Relaxed structures from a DFT study of these cases:
- tetrakis(dimethylamido)hafnium adsorbed on a full inhibitor layer of CF3COOH (bound by CF3COOH + NH2* → C2O2F3* + NH3; 3.4 per nm²) on amorphous Si3N4 with 4.3 NH2 and 4.3 NH per nm²
- the reaction N-H* + Hf(NMe2)4 → N-Hf(NMe2)3* + HNMe2 (Hf(NMe2)4 = tetrakis(dimethylamido)hafnium) at a full inhibitor layer of CF3COOH (bound by CF3COOH + NH2* → C2O2F3* + NH3; 3.4 per nm²) on amorphous Si3N4 with 4.3 NH2 and 4.3 NH per nm²
- the reaction [C2F3O2]* + Hf(NMe2)4 → NMe2* + [C2F3O2]Hf(NMe2)3 (Hf(NMe2)4 = tetrakis(dimethylamido)hafnium) at a full inhibitor layer of CF3COOH (bound by CF3COOH + NH2* → C2O2F3* + NH3; 3.4 per nm²) on amorphous Si3N4 with 4.3 NH2 and 4.3 NH per nm²
- tetrakis(dimethylamido)hafnium adsorbed on a full inhibitor layer of CF3COOH (bound by CF3COOH + NH2* → C2O2F3* + NH3; 3.4 per nm²), less one molecule per cell, on amorphous Si3N4 with 4.3 NH2 and 4.3 NH per nm²
- the reaction N-H* + Hf(NMe2)4 → N-Hf(NMe2)3* + HNMe2 (Hf(NMe2)4 = tetrakis(dimethylamido)hafnium) at a full inhibitor layer of CF3COOH (bound by CF3COOH + NH2* → C2O2F3* + NH3; 3.4 per nm²), less one molecule per cell, on amorphous Si3N4 with 4.3 NH2 and 4.3 NH per nm²
- the reaction [C2F3O2]* + Hf(NMe2)4 → NMe2* + [C2F3O2]Hf(NMe2)3 (Hf(NMe2)4 = tetrakis(dimethylamido)hafnium) at a full inhibitor layer of CF3COOH (bound by CF3COOH + NH2* → C2O2F3* + NH3; 3.4 per nm²), less one molecule per cell, on amorphous Si3N4 with 4.3 NH2 and 4.3 NH per nm²

They can include metastable forms and reference structures, such as a clean host or a free molecule. Learned potentials proposed many of the starting structures, and made any amorphous part.

A slab (C16F12H44HfN46O8Si31), relaxed in r2SCAN+rVV10 with the first 39 atoms held:
158
Lattice="10.7284 0 0 0.5929 10.8538 0 0 0 30" pbc="T T F"
H 2.188 4.547 6
H 5.754 2.33 6.18
H 10.494 4.261 6.169
H 3.997 7.335 6.398
H 6.981 8.052 6.418
H 3.483 2.948 6.589
H 6.258 10.457 6.727
H 5.228 4.859 6.786
Si 1.007 4.577 6.898
H 1.956 8.568 7.009
H 10.335 1.802 7.178
N 3.734 6.919 7.282
Si 5.192 1.868 7.478
N 3.711 2.662 7.536
N 8.811 6.255 7.483
H 2.967 10.382 7.474
N 5.474 0.144 7.553
H 8.732 0.884 7.606
H 11.187 8.916 7.608
N 0.959 6.191 7.706
Si 7.428 7.49 7.714
N 8.138 0.096 7.828
Si 4.791 5.75 7.882
Si 2.231 7.385 7.867
N 10.335 8.554 8.019
N 1.193 3.546 8.275
Si 10.277 6.88 8.401
N 3.258 10.443 8.433
Si 10.619 2.415 8.501
N 6.178 6.616 8.522
Si 6.697 0.455 8.707
N 6.376 2.136 8.839
Si 2.889 3.427 8.774
Si 9.291 9.658 8.783
Si 8.696 4.95 8.914
N 7.897 8.588 8.904
N 9.094 3.269 8.985
N 3.942 4.813 9.137
N 2.371 7.853 9.543
Si 2.261 0.796 9.614
N 0.54 1.143 9.567
Si 3.479 9.263 9.639
Si 7.491 3.033 9.837
N 9.801 5.958 9.784
N 7.271 4.741 9.886
N 3.088 2.263 9.989
N 4.977 8.646 10.039
Si 6.636 8.919 10.036
Si 6.419 6.199 10.214
N 7.107 10.53 10.346
N 9.646 10.518 10.314
Si 3.936 5.09 10.829
N 3.412 10.564 10.811
Si 10.523 0.263 10.902
Si 1.96 7.074 11.104
N 7.043 7.587 11.08
N 5.008 6.293 11.236
N 2.302 5.341 11.266
Si 10.028 5.75 11.447
N 7.753 2.461 11.466
Si 8.432 10.318 11.512
Si 3.669 2.451 11.606
N 4.663 3.793 11.64
Si 4.692 7.942 11.649
N 0.958 9.681 11.619
N 11.104 7.053 11.743
N 10.52 4.111 11.809
N 3.025 7.993 12.149
N 4.742 1.254 12.179
N 10.472 1.364 12.274
Si 9.41 2.78 12.316
Si 1.441 4.222 12.283
Si 4.364 10.703 12.266
Si 10.637 8.564 12.438
N 8.956 8.844 12.366
Si 6.441 1.703 12.48
N 2.211 2.694 12.536
N 8.708 6.001 12.497
Si 7.939 7.486 12.493
H 4.882 4.112 12.582
N 5.26 9.278 12.629
N 7.393 0.367 12.893
Si 2.127 9.358 12.862
Si 1.274 1.39 13.181
H 8.584 5.306 13.234
N 2.921 10.845 13.313
H 5.459 9.144 13.614
H 7.862 10.682 13.74
O 6.258 2.677 13.868
N 9.009 3.332 13.879
O 1.372 4.885 13.866
O 6.971 7.541 13.878
N 0.852 8.789 13.873
O 3.602 5.159 14.09
H 9.78 3.719 14.408
H 8.426 2.8 14.504
C 2.481 5.196 14.519
H 0.94 8.132 14.633
O 0.737 1.772 14.737
C 5.839 2.112 15.002
O 5.483 0.976 15.148
C 7.366 7.237 15.116
O 8.441 6.84 15.455
F 5.038 7.134 15.609
H 10.216 9.784 15.628
C 1.475 2.275 15.717
O 2.626 2.606 15.663
H 8.455 9.892 15.774
F 5.661 4.338 15.867
C 2.182 5.708 15.946
F 2.202 7.057 15.919
H 3.284 9.226 15.947
H 1.857 10.264 15.938
H 8.859 0.491 15.959
C 6.214 7.542 16.1
C 5.995 3.09 16.188
C 9.41 10.264 16.189
F 6.141 8.878 16.266
F 0.976 5.33 16.369
F 7.306 3.093 16.533
C 2.71 9.954 16.544
H 3.376 10.824 16.677
F 10.238 3.135 16.75
F 3.098 5.303 16.811
C 0.622 2.425 17.003
F 5.289 2.698 17.233
F 6.413 6.972 17.276
F 0.233 1.226 17.453
N 9.505 10.008 17.604
N 2.278 9.408 17.805
F 1.315 3.028 17.957
H 7.457 10.39 17.981
H 9.408 5.695 18.139
H 7.93 0.934 18.202
H 3.913 8.093 18.156
C 8.454 10.696 18.33
H 8.654 7.278 18.367
C 3.408 8.965 18.599
Hf 11.113 9.156 18.553
H 4.159 9.763 18.7
C 9.373 6.579 18.794
N 10.672 7.206 18.918
H 0.997 5.371 18.958
H 8.517 10.483 19.399
C 0.906 6.308 19.522
H 1.9 6.762 19.563
H 3.092 8.691 19.61
H 8.993 6.245 19.772
H 1.306 0.527 19.925
N 11.18 9.942 20.425
H 0.619 6.042 20.552
C 0.675 0.235 20.767
H 0.061 1.106 21.044
H 9.822 8.596 21.282
C 10.389 9.491 21.548
H 1.334 0.019 21.622
H 9.674 10.261 21.88
H 11.02 9.245 22.415

A slab (C16F12H44HfN46O8Si31), relaxed in r2SCAN+rVV10 with the first 39 atoms held:
158
Lattice="10.7284 0 0 0.5929 10.8538 0 0 0 30" pbc="T T F"
H 2.188 4.547 6
H 5.754 2.33 6.18
H 10.494 4.261 6.169
H 3.997 7.335 6.398
H 6.981 8.052 6.418
H 3.483 2.948 6.589
H 6.258 10.457 6.727
H 5.228 4.859 6.786
Si 1.007 4.577 6.898
H 1.956 8.568 7.009
H 10.335 1.802 7.178
N 3.734 6.919 7.282
Si 5.192 1.868 7.478
N 3.711 2.662 7.536
N 8.811 6.255 7.483
H 2.967 10.382 7.474
N 5.474 0.144 7.553
H 8.732 0.884 7.606
H 11.187 8.916 7.608
N 0.959 6.191 7.706
Si 7.428 7.49 7.714
N 8.138 0.096 7.828
Si 4.791 5.75 7.882
Si 2.231 7.385 7.867
N 10.335 8.554 8.019
N 1.193 3.546 8.275
Si 10.277 6.88 8.401
N 3.258 10.443 8.433
Si 10.619 2.415 8.501
N 6.178 6.616 8.522
Si 6.697 0.455 8.707
N 6.376 2.136 8.839
Si 2.889 3.427 8.774
Si 9.291 9.658 8.783
Si 8.696 4.95 8.914
N 7.897 8.588 8.904
N 9.094 3.269 8.985
N 3.942 4.813 9.137
N 2.371 7.853 9.543
Si 2.26 0.796 9.617
N 0.541 1.148 9.57
Si 3.477 9.263 9.64
Si 7.49 3.034 9.839
N 9.807 5.953 9.784
N 7.27 4.741 9.884
N 3.081 2.266 9.995
N 4.974 8.646 10.041
Si 6.632 8.918 10.034
Si 6.416 6.198 10.214
N 7.105 10.529 10.34
N 9.646 10.533 10.308
Si 3.936 5.087 10.827
N 3.414 10.563 10.81
Si 10.524 0.271 10.906
Si 1.958 7.075 11.101
N 7.033 7.587 11.082
N 5.004 6.291 11.234
N 2.3 5.339 11.256
Si 10.033 5.75 11.45
N 7.749 2.466 11.47
Si 8.432 10.32 11.499
Si 3.667 2.45 11.611
N 4.666 3.789 11.635
Si 4.688 7.94 11.649
N 0.961 9.68 11.603
N 11.104 7.057 11.747
N 10.529 4.114 11.831
N 4.74 1.249 12.173
N 3.019 7.993 12.151
N 10.476 1.366 12.287
Si 9.409 2.781 12.324
Si 1.451 4.229 12.294
N 8.955 8.846 12.34
Si 4.366 10.698 12.266
Si 10.633 8.574 12.43
Si 6.438 1.696 12.477
N 8.7 5.996 12.481
Si 7.945 7.488 12.483
N 2.219 2.701 12.561
H 4.883 4.113 12.576
N 5.26 9.269 12.637
N 7.396 0.363 12.88
Si 2.121 9.365 12.858
Si 1.278 1.392 13.208
H 8.572 5.291 13.209
N 2.923 10.843 13.311
H 5.436 9.132 13.627
H 7.862 10.675 13.724
O 1.428 4.972 13.849
O 6.235 2.63 13.895
N 8.977 3.35 13.872
O 7.037 7.549 13.918
N 0.834 8.83 13.868
O 3.663 5.275 13.959
H 9.742 3.693 14.439
C 2.548 5.414 14.387
H 8.317 2.87 14.46
H 0.844 8.224 14.672
O 0.74 1.79 14.752
C 5.79 2.019 14.998
O 5.466 0.869 15.102
C 7.656 7.506 15.098
O 8.83 7.355 15.287
H 10.166 10.426 15.449
H 8.43 10.107 15.623
H 8.448 0.91 15.744
C 1.477 2.305 15.742
C 2.346 6.198 15.703
F 3.131 7.282 15.679
O 2.669 2.436 15.756
F 5.118 4.095 15.939
F 1.086 6.607 15.887
F 5.855 8.759 15.994
C 9.271 10.716 16.005
H 3.429 10.753 16.024
H 2.017 9.692 16.074
C 5.816 2.996 16.193
C 6.629 7.684 16.236
F 10.864 4.142 16.297
F 5.838 6.61 16.311
F 7.102 3.364 16.419
F 2.701 5.444 16.744
C 2.796 10.152 16.691
C 0.559 2.952 16.803
F 10.183 2.247 17.062
H 3.428 9.348 17.097
F 5.353 2.424 17.292
F 7.234 7.851 17.403
N 9.43 10.531 17.421
N 1.614 0.1 17.748
H 7.344 10.386 17.769
F 1.197 3.201 17.932
H 7.429 1.144 18.035
H 3.272 1.392 17.966
C 7.635 0.069 18.139
H 10.87 6.383 18.233
H 9.548 7.552 18.348
Hf 11.137 10.284 18.527
C 2.664 0.699 18.557
H 2.435 7.114 18.825
C 10.472 7.22 18.822
N 0.689 8.315 18.902
H 3.942 10.785 18.955
H 8.323 10.706 19.208
H 2.238 1.244 19.401
H 9.44 2.002 19.446
C 1.965 7.889 19.446
H 2.665 8.73 19.507
H 10.229 6.827 19.821
N 10.384 0.337 20.33
C 9.783 1.653 20.425
H 1.858 7.472 20.459
H 10.495 2.398 20.808
H 8.911 1.654 21.096
H 1.128 9.71 21.525
C 0.685 10.704 21.619
H 0.844 0.516 22.068
H 10.577 10.632 22.33

A slab (C16F12H44HfN46O8Si31), relaxed in r2SCAN+rVV10 with the first 39 atoms held:
158
Lattice="10.7284 0 0 0.5929 10.8538 0 0 0 30" pbc="T T F"
H 2.188 4.547 6
H 5.754 2.33 6.18
H 10.494 4.261 6.169
H 3.997 7.335 6.398
H 6.981 8.052 6.418
H 3.483 2.948 6.589
H 6.258 10.457 6.727
H 5.228 4.859 6.786
Si 1.007 4.577 6.898
H 1.956 8.568 7.009
H 10.335 1.802 7.178
N 3.734 6.919 7.282
Si 5.192 1.868 7.478
N 3.711 2.662 7.536
N 8.811 6.255 7.483
H 2.967 10.382 7.474
N 5.474 0.144 7.553
H 8.732 0.884 7.606
H 11.187 8.916 7.608
N 0.959 6.191 7.706
Si 7.428 7.49 7.714
N 8.138 0.096 7.828
Si 4.791 5.75 7.882
Si 2.231 7.385 7.867
N 10.335 8.554 8.019
N 1.193 3.546 8.275
Si 10.277 6.88 8.401
N 3.258 10.443 8.433
Si 10.619 2.415 8.501
N 6.178 6.616 8.522
Si 6.697 0.455 8.707
N 6.376 2.136 8.839
Si 2.889 3.427 8.774
Si 9.291 9.658 8.783
Si 8.696 4.95 8.914
N 7.897 8.588 8.904
N 9.094 3.269 8.985
N 3.942 4.813 9.137
N 2.371 7.853 9.543
Si 2.261 0.796 9.613
N 0.541 1.143 9.563
Si 3.478 9.263 9.638
Si 7.489 3.033 9.841
N 9.803 5.958 9.786
N 7.271 4.741 9.889
N 3.085 2.265 9.989
N 4.975 8.643 10.036
Si 6.634 8.916 10.035
Si 6.418 6.199 10.213
N 7.106 10.528 10.34
N 9.646 10.524 10.309
Si 3.936 5.093 10.83
N 3.412 10.564 10.808
Si 10.524 0.266 10.898
Si 1.961 7.08 11.108
N 7.047 7.582 11.074
N 5.008 6.296 11.241
N 2.305 5.347 11.273
N 7.744 2.463 11.474
Si 10.035 5.753 11.452
Si 8.432 10.314 11.502
Si 3.67 2.454 11.603
N 4.663 3.798 11.643
Si 4.688 7.947 11.648
N 0.962 9.679 11.603
N 10.526 4.111 11.815
N 11.107 7.059 11.75
N 4.743 1.255 12.162
N 3.023 8 12.155
N 10.475 1.367 12.268
Si 9.408 2.781 12.321
Si 1.444 4.227 12.291
Si 4.367 10.706 12.26
Si 10.635 8.576 12.435
N 8.952 8.841 12.351
Si 6.439 1.689 12.483
N 2.217 2.7 12.541
N 8.726 6.008 12.512
Si 7.941 7.481 12.488
H 4.869 4.114 12.59
N 5.266 9.283 12.618
N 7.397 0.355 12.884
Si 2.122 9.372 12.86
Si 1.275 1.394 13.176
H 8.568 5.308 13.239
N 2.926 10.852 13.309
H 5.503 9.168 13.596
H 7.858 10.655 13.72
O 6.232 2.586 13.929
N 8.988 3.328 13.868
O 1.379 4.897 13.875
O 7.001 7.576 13.885
N 0.834 8.842 13.872
O 3.611 5.14 14.112
H 8.27 2.928 14.447
H 9.724 3.707 14.446
C 2.488 5.195 14.531
O 0.735 1.768 14.73
H 0.884 8.264 14.695
O 5.411 0.78 15.028
C 5.776 1.923 14.996
C 6.948 6.799 14.966
O 7.547 5.79 15.182
F 4.709 7.393 15.35
H 9.331 8.296 15.547
C 1.458 2.255 15.726
O 2.6 2.619 15.691
F 2.041 7.049 15.925
C 5.919 7.409 15.94
C 2.185 5.705 15.961
H 2.062 10.17 16
F 5.366 3.996 16.106
H 3.613 9.332 16.096
F 6.214 8.692 16.202
H 8.974 10.679 16.208
C 5.884 2.786 16.271
F 1.045 5.196 16.441
F 7.198 2.922 16.561
C 9.47 8.044 16.615
C 2.941 10.017 16.628
H 2.891 0.117 16.715
H 10.18 7.214 16.675
F 10.213 3.057 16.794
F 3.172 5.421 16.79
C 0.592 2.328 17.009
H 8.507 7.665 16.991
F 5.855 6.739 17.077
C 8.998 10.294 17.244
F 5.293 2.189 17.296
F 0.201 1.101 17.371
N 9.925 9.188 17.371
H 7.972 9.996 17.502
H 8.689 0.264 17.898
N 2.547 9.507 17.918
F 1.274 2.869 18.01
H 4.395 8.626 18.503
Hf 0.749 9.009 18.701
C 3.663 9.376 18.835
H 4.197 10.33 18.961
H 10.065 5.502 19.109
H 1.773 5.235 19.155
H 2.801 6.663 19.303
N 0.74 7.07 19.336
H 9.365 7.088 19.45
C 1.866 6.214 19.645
C 10.213 6.433 19.679
H 3.315 9.069 19.831
H 1.361 0.776 19.922
N 11.088 10.302 20.224
C 0.517 0.626 20.599
H 10.624 1.535 20.563
H 1.955 6.027 20.727
H 10.156 6.176 20.748
H 9.429 9.161 20.84
C 9.995 10.05 21.14
H 8.695 0.039 21.168
H 0.913 0.548 21.623
H 10.348 9.882 22.169

A slab (C8F12H20N42O8Si31), relaxed in r2SCAN+rVV10 with the first 39 atoms held:
121
Lattice="10.7284 0 0 0.5929 10.8538 0 0 0 25" pbc="T T F"
H 2.188 4.547 6
H 5.754 2.33 6.18
H 10.494 4.261 6.169
H 3.997 7.335 6.398
H 6.981 8.052 6.418
H 3.483 2.948 6.589
H 6.258 10.457 6.727
H 5.228 4.859 6.786
Si 1.007 4.577 6.898
H 1.956 8.568 7.009
H 10.335 1.802 7.179
N 3.734 6.919 7.282
Si 5.192 1.868 7.478
N 3.711 2.662 7.536
N 8.811 6.255 7.483
H 2.967 10.382 7.474
N 5.474 0.144 7.553
H 8.732 0.884 7.606
H 11.187 8.916 7.608
N 0.959 6.191 7.706
Si 7.428 7.49 7.714
N 8.138 0.096 7.828
Si 4.791 5.75 7.882
Si 2.231 7.385 7.867
N 10.335 8.554 8.019
N 1.193 3.546 8.275
Si 10.277 6.88 8.401
N 3.258 10.443 8.433
Si 10.619 2.415 8.501
N 6.178 6.616 8.522
Si 6.697 0.455 8.707
N 6.376 2.136 8.839
Si 2.889 3.427 8.774
Si 9.291 9.658 8.783
Si 8.696 4.95 8.914
N 7.897 8.588 8.904
N 9.094 3.269 8.985
N 3.942 4.813 9.137
N 2.371 7.853 9.543
Si 2.263 0.798 9.613
N 0.543 1.146 9.569
Si 3.477 9.264 9.64
Si 7.49 3.034 9.838
N 9.804 5.957 9.787
N 7.27 4.741 9.886
N 3.092 2.263 9.988
N 4.975 8.649 10.041
Si 6.634 8.916 10.036
Si 6.415 6.198 10.213
N 7.107 10.528 10.341
N 9.648 10.528 10.307
Si 3.931 5.093 10.829
N 3.411 10.567 10.81
Si 10.527 0.263 10.902
Si 1.954 7.08 11.106
N 7.04 7.582 11.078
N 5.002 6.296 11.232
N 2.296 5.344 11.262
N 7.749 2.469 11.472
Si 10.03 5.753 11.454
Si 8.435 10.317 11.499
Si 3.674 2.451 11.603
N 4.66 3.799 11.646
Si 4.684 7.943 11.648
N 0.958 9.675 11.613
N 10.521 4.111 11.82
N 11.102 7.058 11.756
N 4.744 1.25 12.169
N 3.018 7.998 12.152
N 10.478 1.365 12.276
Si 9.409 2.779 12.32
Si 1.444 4.224 12.285
N 8.951 8.845 12.345
Si 4.367 10.699 12.262
Si 10.63 8.573 12.45
Si 6.441 1.696 12.479
N 2.217 2.698 12.532
N 8.707 6.002 12.502
Si 7.939 7.487 12.488
H 4.874 4.12 12.589
N 5.262 9.272 12.631
N 7.407 0.367 12.881
Si 2.121 9.365 12.868
Si 1.284 1.389 13.174
H 8.571 5.291 13.222
N 2.928 10.841 13.313
H 5.41 9.13 13.625
H 7.854 10.67 13.715
O 6.23 2.628 13.899
N 8.992 3.328 13.882
O 1.387 4.916 13.86
O 6.998 7.539 13.9
N 0.837 8.835 13.882
O 3.597 5.36 14.031
C 2.469 5.399 14.444
H 8.318 2.853 14.459
H 9.77 3.624 14.459
O 0.787 1.801 14.73
H 0.834 8.286 14.726
C 5.817 1.991 15
O 5.559 0.823 15.094
C 7.581 7.67 15.09
O 8.759 7.677 15.309
O 2.819 2.304 15.597
C 1.635 2.159 15.691
C 2.162 6.056 15.81
F 5.564 8.695 15.818
F 0.872 6.385 15.944
F 2.892 7.168 15.948
F 5.147 4.064 15.966
C 5.819 2.945 16.213
C 6.513 7.817 16.198
F 5.924 6.638 16.418
F 7.108 3.282 16.466
F 10.734 3.457 16.794
F 2.485 5.212 16.794
C 0.848 2.42 16.994
F 0.117 1.354 17.33
F 5.326 2.356 17.286
F 7.058 8.247 17.325
F 1.659 2.72 17.994

A slab (C16F12H44HfN46O8Si31), relaxed in r2SCAN+rVV10 with the first 39 atoms held:
158
Lattice="10.7284 0 0 0.5929 10.8538 0 0 0 30" pbc="T T F"
H 2.188 4.547 6
H 5.754 2.33 6.18
H 10.494 4.261 6.169
H 3.997 7.335 6.398
H 6.981 8.052 6.417
H 3.483 2.948 6.589
H 6.258 10.457 6.727
H 5.228 4.859 6.786
Si 1.007 4.577 6.898
H 1.956 8.568 7.009
H 10.335 1.802 7.178
N 3.734 6.919 7.282
Si 5.192 1.868 7.478
N 3.711 2.662 7.536
N 8.811 6.255 7.483
H 2.967 10.382 7.474
N 5.474 0.144 7.553
H 8.732 0.884 7.606
H 11.187 8.916 7.608
N 0.959 6.191 7.706
Si 7.428 7.49 7.714
N 8.138 0.096 7.828
Si 4.791 5.75 7.882
Si 2.231 7.385 7.867
N 10.335 8.554 8.019
N 1.193 3.546 8.275
Si 10.277 6.88 8.401
N 3.258 10.443 8.433
Si 10.619 2.415 8.501
N 6.178 6.616 8.522
Si 6.697 0.455 8.707
N 6.376 2.136 8.839
Si 2.889 3.427 8.774
Si 9.291 9.658 8.783
Si 8.696 4.95 8.914
N 7.897 8.588 8.904
N 9.094 3.269 8.985
N 3.942 4.813 9.137
N 2.371 7.853 9.543
Si 2.252 0.796 9.613
N 0.535 1.147 9.585
Si 3.463 9.269 9.648
Si 7.488 3.036 9.828
N 9.816 5.948 9.796
N 7.27 4.746 9.886
N 3.095 2.255 9.972
Si 6.623 8.923 10.031
N 4.963 8.654 10.056
Si 6.416 6.206 10.218
N 7.111 10.529 10.33
N 9.661 10.513 10.306
Si 3.928 5.103 10.811
N 3.385 10.567 10.814
Si 10.536 0.233 10.928
Si 1.935 7.098 11.121
N 7.037 7.598 11.088
N 2.289 5.35 11.216
N 5.002 6.298 11.242
N 7.742 2.466 11.452
Si 10.037 5.762 11.473
Si 8.444 10.3 11.488
Si 3.656 2.435 11.589
N 4.638 3.791 11.613
Si 4.653 7.949 11.661
N 0.951 9.662 11.682
N 11.097 7.056 11.812
N 10.548 4.142 11.921
N 4.713 1.234 12.163
N 2.998 7.993 12.179
N 10.455 1.357 12.297
Si 9.396 2.763 12.318
Si 1.495 4.231 12.286
Si 4.32 10.687 12.277
Si 6.411 1.67 12.431
N 8.973 8.85 12.358
N 2.178 2.662 12.478
H 4.981 4.061 12.528
N 8.673 5.998 12.486
Si 7.958 7.511 12.479
Si 10.649 8.57 12.576
N 5.24 9.267 12.654
N 7.349 0.34 12.84
Si 2.06 9.332 13
Si 1.264 1.388 13.192
H 8.486 5.253 13.158
N 2.895 10.837 13.335
H 5.36 9.121 13.651
H 7.805 10.668 13.69
O 6.235 2.646 13.818
O 1.941 5.013 13.796
N 8.9 3.257 13.867
O 7.15 7.647 13.988
N 0.81 8.764 14.053
H 8.003 2.96 14.202
F 4.893 6.362 14.284
O 3.822 3.873 14.366
C 3.13 4.854 14.352
H 9.819 5.797 14.489
H 9.744 10.638 14.516
H 9.589 3.15 14.598
O 0.771 1.853 14.763
C 5.843 2.118 14.981
C 3.783 6.093 15.002
F 3.049 7.199 15.025
H 1.117 6.54 15.119
C 7.762 7.916 15.112
O 5.48 0.993 15.17
H 10.752 4.455 15.157
O 8.964 7.966 15.284
H 8.649 1.199 15.444
C 10.256 5.396 15.393
C 8.693 0.101 15.452
H 8.223 10.618 15.466
O 2.836 1.885 15.685
F 6.394 4.334 15.735
H 3.563 9.433 15.718
C 1.65 1.964 15.77
H 2.149 10.454 15.768
N 0.515 6.331 15.912
F 5.635 8.639 15.876
H 9.474 5.193 16.123
C 6.065 3.106 16.155
F 4.163 5.812 16.245
C 6.788 8.097 16.289
Hf 10.966 8.615 16.407
C 2.836 9.888 16.398
H 1.803 4.779 16.547
N 10.009 10.453 16.571
F 6.522 6.899 16.824
F 7.108 2.649 16.878
C 1.309 5.669 16.949
F 5.015 3.18 16.955
H 3.384 10.596 17.031
F 10.545 2.827 17.069
C 1.002 2.198 17.162
N 2.098 8.923 17.178
F 7.309 8.873 17.225
H 2.059 6.34 17.347
H 8.918 6.41 17.507
C 8.888 0.163 17.8
F 0.829 1.056 17.816
H 8.926 1.257 17.778
H 0.652 5.353 17.755
F 1.82 2.949 17.907
H 3.796 7.861 17.868
H 8.43 10.742 17.961
N 10.259 7.875 18.21
C 2.911 8.396 18.247
C 9.291 6.828 18.44
H 10.051 10.686 18.664
H 2.344 7.707 18.872
H 3.284 9.205 18.893
H 9.707 6 19.038
H 8.418 7.201 18.997
H 0.657 9.215 19.389
C 10.639 8.429 19.497
H 9.771 8.853 20.026
H 11.06 7.651 20.154

A slab (C14F12H37HfN45O8Si31), relaxed in r2SCAN+rVV10 with the first 39 atoms held:
148
Lattice="10.7284 0 0 0.5929 10.8538 0 0 0 30" pbc="T T F"
H 2.188 4.547 6
H 5.754 2.33 6.18
H 10.494 4.261 6.169
H 3.997 7.335 6.398
H 6.981 8.052 6.417
H 3.483 2.948 6.589
H 6.258 10.457 6.727
H 5.228 4.859 6.786
Si 1.007 4.577 6.898
H 1.956 8.568 7.009
H 10.335 1.802 7.178
N 3.734 6.919 7.282
Si 5.192 1.868 7.478
N 3.711 2.662 7.536
N 8.811 6.255 7.483
H 2.967 10.382 7.474
N 5.474 0.144 7.553
H 8.732 0.884 7.606
H 11.187 8.916 7.608
N 0.959 6.191 7.706
Si 7.428 7.49 7.714
N 8.138 0.096 7.828
Si 4.791 5.75 7.882
Si 2.231 7.385 7.867
N 10.335 8.554 8.019
N 1.193 3.546 8.275
Si 10.277 6.88 8.401
N 3.258 10.443 8.433
Si 10.619 2.415 8.501
N 6.178 6.616 8.522
Si 6.697 0.455 8.707
N 6.376 2.136 8.839
Si 2.889 3.427 8.774
Si 9.291 9.658 8.783
Si 8.696 4.95 8.914
N 7.897 8.588 8.904
N 9.094 3.269 8.985
N 3.942 4.813 9.137
N 2.371 7.853 9.543
Si 2.251 0.793 9.612
N 0.535 1.142 9.577
Si 3.469 9.267 9.646
Si 7.492 3.033 9.831
N 9.809 5.954 9.792
N 7.272 4.742 9.888
N 3.088 2.251 9.972
Si 6.629 8.915 10.035
N 4.967 8.65 10.06
Si 6.415 6.198 10.214
N 7.106 10.527 10.337
N 9.653 10.521 10.311
Si 3.945 5.085 10.821
N 3.392 10.568 10.818
Si 10.533 0.241 10.919
Si 1.949 7.088 11.116
N 7.046 7.581 11.076
N 5.006 6.292 11.246
N 2.31 5.345 11.254
N 7.764 2.455 11.452
Si 10.041 5.76 11.463
Si 8.434 10.319 11.498
Si 3.683 2.437 11.575
N 4.709 3.757 11.551
Si 4.659 7.94 11.663
N 0.952 9.669 11.668
N 11.103 7.062 11.779
N 10.542 4.124 11.852
N 4.728 1.236 12.182
N 3.001 7.99 12.183
N 10.477 1.363 12.288
Si 9.416 2.778 12.308
Si 1.473 4.225 12.28
N 8.955 8.854 12.349
Si 4.338 10.687 12.277
Si 6.426 1.707 12.448
N 2.226 2.687 12.505
H 4.971 4.058 12.485
N 8.715 6.007 12.514
Si 7.953 7.493 12.472
Si 10.637 8.567 12.531
N 5.249 9.261 12.653
N 7.365 0.369 12.873
Si 2.073 9.336 12.968
Si 1.29 1.395 13.173
H 8.542 5.276 13.207
N 2.909 10.831 13.346
H 5.339 9.112 13.653
H 7.762 10.67 13.696
O 6.26 2.747 13.79
O 3.844 4.966 13.841
N 8.984 3.346 13.862
O 1.58 4.949 13.856
O 7.069 7.56 13.948
N 0.816 8.755 14.011
C 2.778 5.263 14.311
H 8.341 2.824 14.432
H 9.777 3.599 14.438
O 0.797 1.885 14.72
H 9.603 10.786 14.681
C 5.854 2.282 14.971
C 7.713 7.953 15.022
O 8.911 8.124 15.092
O 5.483 1.169 15.214
F 3.398 7.3 15.27
O 2.809 2.53 15.537
C 1.623 2.387 15.629
F 6.025 4.587 15.633
C 2.795 6.142 15.563
C 8.699 0.222 15.686
H 8.772 1.315 15.742
F 5.885 9.213 15.767
H 8.221 10.825 15.811
H 9.825 5.781 16.018
F 1.55 6.39 16.002
C 6.068 3.336 16.085
C 6.749 8.264 16.182
Hf 11.01 8.694 16.157
H 2.305 10.757 16.159
F 3.475 5.557 16.541
F 6.044 7.186 16.526
H 3.769 9.841 16.494
F 7.312 3.135 16.59
F 10.29 3.018 16.679
N 10.134 10.454 16.671
C 0.872 2.841 16.906
C 2.798 10.136 16.91
C 9.546 6.074 17.036
F 5.2 3.19 17.07
H 8.441 6.135 17.064
F 7.397 8.719 17.241
N 1.974 8.99 17.231
F 1.379 3.999 17.331
N 10.178 7.307 17.426
H 9.822 5.252 17.707
H 2.995 10.758 17.794
F 1.01 1.948 17.885
C 9.288 0.096 18.008
H 9.224 1.19 18.018
H 3.596 7.873 18.001
C 2.58 8.195 18.275
H 8.935 10.568 18.421
H 1.985 7.304 18.477
H 10.69 10.655 18.678
C 9.971 7.569 18.835
H 8.907 7.686 19.086
H 10.489 8.478 19.141
H 2.673 8.768 19.211
H 10.359 6.742 19.45
